Relaxed structures from a DFT study of imidazole adsorbed on bare monoclinic WO3(001)

They can include metastable forms and reference structures, such as a clean host or a free molecule. Learned potentials proposed many of the starting structures, and made any amorphous part.

A slab (C3H4N2O96W32), relaxed in r2SCAN+rVV10 with the first 64 atoms held:
137
Lattice="10.4162 0 0 -0.0416 10.4161 0 0 0 37" pbc="T T F"
O 4.424 1.112 5
O 9.318 1.441 5.007
O 9.612 6.32 5
O 4.089 6.649 5.007
W 4.149 1.048 6.661
W 9.277 1.123 6.662
O 8.126 4.812 6.746
O 2.88 4.854 6.699
W 4.048 6.331 6.662
W 9.336 6.256 6.661
O 2.897 10.02 6.746
O 8.067 10.062 6.699
O 2.665 2.281 6.782
O 5.561 5.127 6.781
O 7.852 7.489 6.782
O 0.332 10.335 6.781
O 7.856 2.3 7.171
O 0.109 2.528 7.24
O 5.28 2.561 7.194
O 0.368 5.108 7.168
O 2.628 7.508 7.171
O 5.297 7.737 7.24
O 0.051 7.769 7.194
O 5.555 10.316 7.168
W 1.564 3.659 7.407
W 6.673 3.763 7.408
W 6.751 8.867 7.407
W 1.444 8.971 7.408
O 9.296 0.739 8.964
O 3.805 1.02 8.976
O 4.067 5.947 8.964
O 8.992 6.228 8.976
O 1.916 3.687 9.095
O 6.723 4.072 9.104
O 7.103 8.895 9.095
O 1.494 9.28 9.104
W 4.215 0.994 10.665
W 9.344 1.102 10.664
O 0.459 2.131 10.727
O 5.624 2.179 10.667
O 8.207 2.538 10.728
O 0.05 4.708 10.725
W 9.402 6.202 10.665
W 4.115 6.31 10.664
O 5.646 7.339 10.727
O 0.395 7.387 10.667
O 2.978 7.746 10.728
O 5.237 9.916 10.725
O 3.039 2.491 11.233
O 5.211 4.751 11.222
O 2.626 5.152 11.223
O 8.226 7.699 11.233
O -0.018 9.959 11.222
O 7.813 10.36 11.223
W 1.601 3.622 11.293
W 6.707 3.693 11.293
O 7.883 5.107 11.284
W 6.788 8.83 11.293
W 1.478 8.902 11.293
O 2.654 10.315 11.284
O 4.554 1.029 12.857
O 9.432 1.367 12.868
O 9.741 6.237 12.857
O 4.203 6.575 12.868
O 6.728 3.255 12.978
O 1.207 3.594 12.989
O 1.503 8.463 12.977
O 6.394 8.801 12.988
W 9.462 0.924 14.547
W 4.149 0.985 14.549
W 9.333 6.19 14.548
O 8.259 9.919 14.547
O 2.72 2.132 14.611
O 3.067 4.725 14.582
O 8.32 4.666 14.596
O 5.74 5.092 14.645
W 4.234 6.14 14.567
O 7.907 7.337 14.621
O 3.092 9.881 14.608
O 0.515 10.299 14.616
O 7.955 2.076 15.093
O 5.286 2.498 15.134
O 0.485 5.129 15.118
O 2.73 7.306 15.104
O 0.059 7.702 15.128
O 5.682 10.348 15.105
O 0.121 2.45 15.163
W 6.814 3.51 15.172
W 1.536 3.621 15.172
O 5.321 7.673 15.169
W 1.578 8.725 15.174
W 6.731 8.841 15.176
O 9.445 0.56 16.715
O 3.844 0.896 16.742
O 9.016 6.11 16.735
O 4.223 5.867 16.768
O 1.929 3.561 16.864
O 6.917 3.867 16.873
O 7.142 8.841 16.87
O 1.633 9.108 16.875
W 9.503 0.868 18.411
W 4.205 0.951 18.428
W 9.388 6.151 18.417
W 4.293 6.111 18.505
O 5.683 2.042 18.558
O 0.437 7.263 18.558
O 5.728 7.28 18.616
O 3.089 7.59 18.637
O 0.504 2.023 18.653
O 8.35 2.348 18.667
O 0.118 4.676 18.674
O 5.321 9.896 18.739
O 5.372 4.634 18.949
O 2.766 5.005 18.97
O 8.325 7.572 19.038
O 0.111 9.884 19.034
O 3.132 2.344 19.059
W 6.897 3.503 19.137
W 1.621 3.569 19.147
W 1.652 8.714 19.133
O 7.988 10.267 19.084
O 8.035 5.002 19.158
W 6.834 8.783 19.164
O 2.805 10.202 19.158
O 6.799 3.177 20.798
O 1.392 3.53 20.825
N 4.272 6.304 20.787
O 1.583 8.379 20.796
O 6.608 8.701 20.843
H 4.139 8.411 21.126
H 4.366 4.231 21.337
C 4.178 7.408 21.506
C 4.29 5.249 21.675
N 4.14 7.103 22.811
C 4.21 5.734 22.942
H 4.067 7.773 23.557
H 4.194 5.245 23.899

A slab (C3H4N2O96W32), relaxed in r2SCAN+rVV10 with the first 64 atoms held:
137
Lattice="10.4162 0 0 -0.0416 10.4161 0 0 0 37" pbc="T T F"
O 4.424 1.112 5
O 9.318 1.441 5.007
O 9.612 6.32 5
O 4.089 6.649 5.007
W 4.149 1.048 6.661
W 9.277 1.123 6.662
O 8.126 4.812 6.746
O 2.88 4.854 6.699
W 4.048 6.331 6.662
W 9.336 6.256 6.661
O 2.897 10.02 6.746
O 8.067 10.062 6.699
O 2.665 2.281 6.782
O 5.561 5.127 6.781
O 7.852 7.489 6.782
O 0.332 10.335 6.781
O 7.856 2.3 7.171
O 0.109 2.528 7.24
O 5.28 2.561 7.194
O 0.368 5.108 7.168
O 2.628 7.508 7.171
O 5.297 7.737 7.24
O 0.051 7.769 7.194
O 5.555 10.316 7.168
W 1.564 3.659 7.407
W 6.673 3.763 7.408
W 6.751 8.867 7.407
W 1.444 8.971 7.408
O 9.296 0.739 8.964
O 3.805 1.02 8.976
O 4.067 5.947 8.964
O 8.992 6.228 8.976
O 1.916 3.687 9.095
O 6.723 4.072 9.104
O 7.103 8.895 9.095
O 1.494 9.28 9.104
W 4.215 0.994 10.665
W 9.344 1.102 10.664
O 0.459 2.131 10.727
O 5.624 2.179 10.667
O 8.207 2.538 10.728
O 0.05 4.708 10.725
W 9.402 6.202 10.665
W 4.115 6.31 10.664
O 5.646 7.339 10.727
O 0.395 7.387 10.667
O 2.978 7.746 10.728
O 5.237 9.916 10.725
O 3.039 2.491 11.233
O 5.211 4.751 11.222
O 2.626 5.152 11.223
O 8.226 7.699 11.233
O -0.018 9.959 11.222
O 7.813 10.36 11.223
W 1.601 3.622 11.293
W 6.707 3.693 11.293
O 7.883 5.107 11.284
W 6.788 8.83 11.293
W 1.478 8.902 11.293
O 2.654 10.315 11.284
O 4.554 1.029 12.857
O 9.432 1.367 12.868
O 9.741 6.237 12.857
O 4.203 6.575 12.868
O 6.741 3.258 12.978
O 1.204 3.582 12.988
O 1.51 8.467 12.977
O 6.392 8.788 12.989
W 9.458 0.918 14.549
W 4.158 0.984 14.548
O 3.076 4.707 14.541
W 4.228 6.126 14.549
O 8.257 9.921 14.542
O 2.717 2.119 14.608
O 8.329 4.674 14.638
O 5.746 5.093 14.631
W 9.354 6.193 14.568
O 7.919 7.335 14.641
O 3.099 9.873 14.605
O 0.517 10.302 14.634
O 7.964 2.084 15.104
O 5.289 2.496 15.102
O 0.513 5.125 15.097
O 2.738 7.291 15.107
O 0.077 7.711 15.116
O 5.684 10.336 15.092
O 0.129 2.446 15.192
W 6.817 3.515 15.171
W 1.544 3.608 15.171
O 5.319 7.652 15.186
W 1.599 8.729 15.18
W 6.726 8.822 15.172
O 9.417 0.541 16.726
O 3.868 0.915 16.723
O 4.186 5.76 16.731
O 9.149 6.136 16.779
O 1.986 3.59 16.858
O 6.845 3.853 16.877
O 7.127 8.839 16.865
O 1.671 9.099 16.882
W 4.236 0.925 18.408
W 9.491 0.868 18.417
W 4.265 6.074 18.426
W 9.467 6.135 18.506
O 0.515 2.018 18.597
O 5.682 2.057 18.608
O 0.185 4.649 18.609
O 5.677 7.239 18.616
O 0.491 7.303 18.594
O 5.333 9.889 18.649
O 8.347 2.345 18.675
O 3.115 7.559 18.713
O 3.153 2.353 19.041
O 7.994 4.992 19.022
O 8.29 7.588 18.97
W 1.66 3.521 19.132
W 6.888 3.513 19.148
O 5.333 4.677 19.058
O 2.785 5.044 19.116
W 6.847 8.754 19.142
O 0.129 9.898 19.051
O 2.823 10.231 19.133
O 7.982 10.258 19.104
W 1.671 8.739 19.165
O 6.879 3.248 20.821
O 1.346 3.435 20.797
N 9.68 6.116 20.787
O 1.637 8.464 20.838
O 6.548 8.651 20.808
H 1.375 5.976 21.095
H 7.618 6.261 21.368
C 0.379 6.038 21.491
C 8.64 6.186 21.69
N 0.096 6.055 22.802
C 9.146 6.15 22.952
H 0.777 6.006 23.538
H 8.673 6.18 23.917

A slab (C3H4N2O96W32), relaxed in r2SCAN+rVV10 with the first 64 atoms held:
137
Lattice="10.4162 0 0 -0.0416 10.4161 0 0 0 37" pbc="T T F"
O 4.424 1.112 5
O 9.318 1.441 5.007
O 9.612 6.32 5
O 4.089 6.649 5.007
W 4.149 1.048 6.661
W 9.277 1.123 6.662
O 8.126 4.812 6.746
O 2.88 4.854 6.699
W 4.048 6.331 6.662
W 9.336 6.256 6.661
O 2.897 10.02 6.746
O 8.067 10.062 6.699
O 2.665 2.281 6.782
O 5.561 5.127 6.781
O 7.852 7.489 6.782
O 0.332 10.335 6.781
O 7.856 2.3 7.171
O 0.109 2.528 7.24
O 5.28 2.561 7.194
O 0.368 5.108 7.168
O 2.628 7.508 7.171
O 5.297 7.737 7.24
O 0.051 7.769 7.194
O 5.555 10.316 7.168
W 1.564 3.659 7.407
W 6.673 3.763 7.408
W 6.751 8.867 7.407
W 1.444 8.971 7.408
O 9.296 0.739 8.964
O 3.805 1.02 8.976
O 4.067 5.947 8.964
O 8.992 6.228 8.976
O 1.916 3.687 9.095
O 6.723 4.072 9.104
O 7.103 8.895 9.095
O 1.494 9.28 9.104
W 4.215 0.994 10.665
W 9.344 1.102 10.664
O 0.459 2.131 10.727
O 5.624 2.179 10.667
O 8.207 2.538 10.728
O 0.05 4.708 10.725
W 9.402 6.202 10.665
W 4.115 6.31 10.664
O 5.646 7.339 10.727
O 0.395 7.387 10.667
O 2.978 7.746 10.728
O 5.237 9.916 10.725
O 3.039 2.491 11.233
O 5.211 4.751 11.222
O 2.626 5.152 11.223
O 8.226 7.699 11.233
O -0.018 9.959 11.222
O 7.813 10.36 11.223
W 1.601 3.622 11.293
W 6.707 3.693 11.293
O 7.883 5.107 11.284
W 6.788 8.83 11.293
W 1.478 8.902 11.293
O 2.654 10.315 11.284
O 4.554 1.029 12.857
O 9.432 1.367 12.868
O 9.741 6.237 12.857
O 4.203 6.575 12.868
O 6.736 3.258 12.977
O 1.203 3.6 12.987
O 1.504 8.466 12.979
O 6.389 8.808 12.989
W 4.141 0.997 14.548
O 3.071 4.711 14.55
W 4.237 6.129 14.546
W 9.331 6.207 14.549
W 9.465 0.931 14.567
O 2.712 2.133 14.604
O 8.322 4.679 14.622
O 5.748 5.091 14.617
O 7.903 7.348 14.597
O 3.093 9.88 14.608
O 8.251 9.935 14.584
O 0.511 10.299 14.65
O 7.957 2.097 15.1
O 5.286 2.501 15.119
O 0.488 5.144 15.118
O 2.729 7.278 15.09
O 0.06 7.71 15.128
O 5.665 10.342 15.126
O 0.128 2.468 15.162
W 6.814 3.517 15.18
W 1.535 3.64 15.174
O 5.305 7.66 15.159
W 1.596 8.716 15.171
W 6.715 8.838 15.169
O 3.817 0.955 16.741
O 4.232 5.757 16.717
O 9.007 6.155 16.737
O 9.448 0.665 16.765
O 1.951 3.615 16.865
O 6.866 3.882 16.884
O 7.104 8.771 16.863
O 1.708 9.058 16.873
W 4.173 0.985 18.429
W 4.289 6.037 18.419
W 9.365 6.195 18.423
W 9.536 0.854 18.508
O 0.537 2.048 18.644
O 5.663 2.056 18.607
O 0.46 7.237 18.578
O 8.328 2.37 18.677
O 0.112 4.691 18.673
O 5.687 7.23 18.668
O 3.139 7.546 18.69
O 5.282 9.896 18.668
O 0.155 9.81 18.893
O 5.349 4.663 19.038
O 8.306 7.584 19.046
O 7.929 10.233 18.957
O 3.112 2.375 19.067
O 8.028 5.014 19.147
O 2.789 5.056 19.062
W 1.699 8.682 19.137
W 6.766 8.796 19.133
W 6.927 3.492 19.155
W 1.585 3.602 19.154
O 2.797 10.215 19.16
N 9.582 0.955 20.803
O 6.844 3.192 20.824
O 1.346 3.561 20.829
O 1.586 8.4 20.804
O 6.555 8.785 20.819
H 1.282 0.926 21.163
H 7.509 0.879 21.326
C 0.295 0.897 21.589
C 8.543 0.88 21.617
N 8.965 0.791 22.887
C 10.342 0.798 22.893
H 8.364 0.719 23.69
H 0.499 0.728 23.799

A slab (C3H4N2O96W32), relaxed in r2SCAN+rVV10 with the first 64 atoms held:
137
Lattice="10.4162 0 0 -0.0416 10.4161 0 0 0 37" pbc="T T F"
O 4.424 1.112 5
O 9.318 1.441 5.007
O 9.612 6.32 5
O 4.089 6.649 5.007
W 4.149 1.048 6.661
W 9.277 1.123 6.662
O 8.126 4.812 6.746
O 2.88 4.854 6.699
W 4.048 6.331 6.662
W 9.336 6.256 6.661
O 2.897 10.02 6.746
O 8.067 10.062 6.699
O 2.665 2.281 6.782
O 5.561 5.127 6.781
O 7.852 7.489 6.782
O 0.332 10.335 6.781
O 7.856 2.3 7.171
O 0.109 2.528 7.24
O 5.28 2.561 7.194
O 0.368 5.108 7.168
O 2.628 7.508 7.171
O 5.297 7.737 7.24
O 0.051 7.769 7.194
O 5.555 10.316 7.168
W 1.564 3.659 7.407
W 6.673 3.763 7.408
W 6.751 8.867 7.407
W 1.444 8.971 7.408
O 9.296 0.739 8.964
O 3.805 1.02 8.976
O 4.067 5.947 8.964
O 8.992 6.228 8.976
O 1.916 3.687 9.095
O 6.723 4.072 9.104
O 7.103 8.895 9.095
O 1.494 9.28 9.104
W 4.215 0.994 10.665
W 9.344 1.102 10.664
O 0.459 2.131 10.727
O 5.624 2.179 10.667
O 8.207 2.538 10.728
O 0.05 4.708 10.725
W 9.402 6.202 10.665
W 4.115 6.31 10.664
O 5.646 7.339 10.727
O 0.395 7.387 10.667
O 2.978 7.746 10.728
O 5.237 9.916 10.725
O 3.039 2.491 11.233
O 5.211 4.751 11.222
O 2.626 5.152 11.223
O 8.226 7.699 11.233
O -0.018 9.959 11.222
O 7.813 10.36 11.223
W 1.601 3.622 11.293
W 6.707 3.693 11.293
O 7.883 5.107 11.284
W 6.788 8.83 11.293
W 1.478 8.902 11.293
O 2.654 10.315 11.284
O 4.554 1.029 12.857
O 9.432 1.367 12.868
O 9.741 6.237 12.857
O 4.203 6.575 12.868
O 6.741 3.253 12.977
O 1.202 3.587 12.987
O 1.507 8.46 12.976
O 6.399 8.789 12.99
W 4.153 0.983 14.549
O 3.07 4.715 14.548
W 4.236 6.125 14.549
W 9.466 0.92 14.55
O 2.722 2.13 14.607
O 8.33 4.671 14.621
O 5.747 5.086 14.619
W 9.354 6.189 14.56
O 3.093 9.876 14.6
O 8.257 9.924 14.557
O 0.516 10.294 14.621
O 7.922 7.333 14.654
O 7.97 2.083 15.115
O 5.296 2.493 15.125
O 0.502 5.127 15.104
O 2.743 7.293 15.114
O 0.072 7.7 15.128
O 5.678 10.335 15.095
O 0.133 2.444 15.183
W 6.822 3.512 15.177
W 1.546 3.613 15.175
O 5.322 7.652 15.179
W 1.595 8.721 15.181
W 6.728 8.827 15.176
O 9.464 0.539 16.736
O 3.833 0.905 16.716
O 4.219 5.751 16.723
O 9.104 6.095 16.803
O 1.964 3.6 16.863
O 6.884 3.887 16.875
O 7.111 8.841 16.874
O 1.654 9.096 16.879
W 9.518 0.851 18.432
W 4.21 0.964 18.4
W 4.276 6.053 18.422
O 5.677 2.073 18.515
W 9.416 6.155 18.507
O 0.441 7.3 18.623
O 0.511 2.03 18.65
O 8.351 2.337 18.66
O 0.163 4.675 18.699
O 5.654 7.261 18.651
O 3.097 7.543 18.665
O 5.327 9.917 18.681
O 3.143 2.357 19.028
O 5.365 4.678 19.034
O 8.256 7.58 18.971
W 6.91 3.487 19.143
O 2.805 5.04 19.096
W 6.806 8.786 19.147
O 0.137 9.889 19.075
O 2.824 10.215 19.131
O 7.989 10.252 19.092
W 1.633 3.554 19.173
O 8.025 4.987 19.156
W 1.697 8.715 19.171
O 6.795 3.117 20.787
O 1.425 3.459 20.842
O 1.669 8.409 20.834
O 6.558 8.699 20.827
H 0.71 5.856 21.189
H 9.558 8.117 21.402
C 10.083 5.931 21.452
C 9.335 7.081 21.587
N 9.362 4.84 21.887
N 8.142 6.673 22.108
H 7.339 7.271 22.237
C 8.206 5.322 22.267
H 7.378 4.745 22.646
